Relaxed surfaces of MgScCeN3 (Imm2)

Miller indices refer to the conventional cell with roughly a = 3.3 Å, b = 4.7 Å, c = 9.9 Å. A slab's termination, or an adsorbate's site, needn't be the most stable one. Unless it was free, the lattice is the bulk crystal's, which may come from another functional.

A (010) slab (5 Ce, 5 Mg, 15 N and 5 Sc atoms), relaxed in r2SCAN:
30
Lattice="3.3775 0 0 0 10.2015 0 0 0 24.6227" pbc="T T F"
Ce 0 3.414 7.714
N 1.689 1.709 7.849
N 1.689 5.063 7.804
Mg 0 0.117 7.95
Sc 0 6.835 7.899
N 1.689 8.264 7.902
Sc 1.689 1.691 10.034
N 0 3.235 9.968
Mg 1.689 5.213 10.003
N 0 6.772 10.03
N 0 0.1 10.126
Ce 1.689 8.559 10.094
Mg 0 0.3 12.311
N 1.689 1.776 12.311
Ce 0 3.475 12.311
N 1.689 5.112 12.311
Sc 0 6.709 12.311
N 1.689 8.152 12.311
N 0 0.1 14.497
Ce 1.689 8.559 14.528
Sc 1.689 1.691 14.589
Mg 1.689 5.213 14.62
N 0 6.772 14.593
N 0 3.235 14.655
Mg 0 0.117 16.673
Sc 0 6.835 16.723
N 1.689 8.264 16.721
N 1.689 1.709 16.774
N 1.689 5.063 16.819
Ce 0 3.414 16.909
